Bi3GaO (Pm-3m)

Bi3GaO was built from Sc3GaO (Pm-3m; itself a constructed crystal) by replacing Sc by Bi.

How was it computed?
Structure relaxed by r2SCAN in our DFT code. Also run on that structure: PBEsol+SOC (VASP). Relaxed separately: the hybrid HSE06 (our DFT code) and PBEsol (our DFT code).

Computing times, on virtual CPUs of a shared AMD EPYC server
Method | k-points | One run
r2SCAN (our DFT code) | 7×7×7 | 17 s on 1 CPU
r2SCAN (VASP) | 7×7×7 | not given
PBEsol (our DFT code) | 7×7×7 | 11 s on 1 CPU
PBEsol+SOC (VASP) | 7×7×7 | not given
TPSS (VASP) | 7×7×7 | not given
HSE06 (our DFT code) | 6×6×6 | 62 s on 2 CPUs
HSE06 (VASP) | 6×6×6 | not given
RPA@r2SCAN (VASP) | n/a | not given
One run is the wall time to compute the 5-atom cell from scratch, at fixed geometry with those k-points, plus any analysis of its bands, orbitals and charges, which differs between methods. HSE06 (VASP) takes its exact exchange from every second k-point along each axis. The RPA's time for a cell covers about twenty starts of its program, on the primitive cell and several k-meshes, which count as one run.

HSE06 tends to make a metal's bands too wide and its moments too large, so a GGA is often nearer to measurement. The density of states is a broadened average over interpolated bands, and can be 20% or more from the value at the Fermi level itself.

What does the calculation predict?
Method | Formation energy (eV/atom) | Volume per atom (Å³) | Density of states at E_F (states/eV per atom) | Highest phonon at Γ (cm⁻¹)
r2SCAN | 0.061 | 24.50 | 0.85 | 80
HSE06 | 0.084 | 24.19 | 0.78 | n/a
PBEsol | −0.071 | 23.82 | 0.85 | 145
PBEsol+SOC | n/a | n/a | 0.43 | n/a

It has no band gap in r2SCAN, and the states at the Fermi level are mainly Bi p. It has none in HSE06 either. In VASP, r2SCAN gives a highest TO phonon at Γ of 94 cm⁻¹.

What is known of its stability?
At 0 K, r2SCAN finds it unstable, with imaginary vibration at the zone centre (down to 52i cm⁻¹). In r2SCAN it is unstable against its elements. The RPA's numerical error is about 5 meV per atom in a crystal with a clear gap and 15 in one without, or at times three times that, so it doesn't resolve smaller differences. In RPA@r2SCAN (VASP), at the r2SCAN geometry, this crystal's formation energy from the elements is −0.016 eV/atom.

Where are the atoms?
The crystal is cubic (Pm-3m). Its primitive cell in JSON:
{"lattice_angstrom": [[4.9662, 0.0, 0.0], [0.0, 4.9662, 0.0], [0.0, 0.0, 4.9662]], "species": ["O", "Bi", "Bi", "Bi", "Ga"], "fractional": [[0.5, 0.5, 0.5], [0.0, 0.5, 0.5], [0.5, 0.0, 0.5], [0.5, 0.5, 0.0], [0.0, 0.0, 0.0]]}